Relaxed crystal structures

MgFeCo (Imma), relaxed in PBE:
{"group": "Imma", "cell": {"a": 4.907, "b": 4.864, "c": 6.86}, "sites": [["Mg", "4e", 0, 0.25, 0.6235], ["Fe", "4a", 0, 0, 0], ["Co", "4c", 0.25, 0.25, 0.25]]}
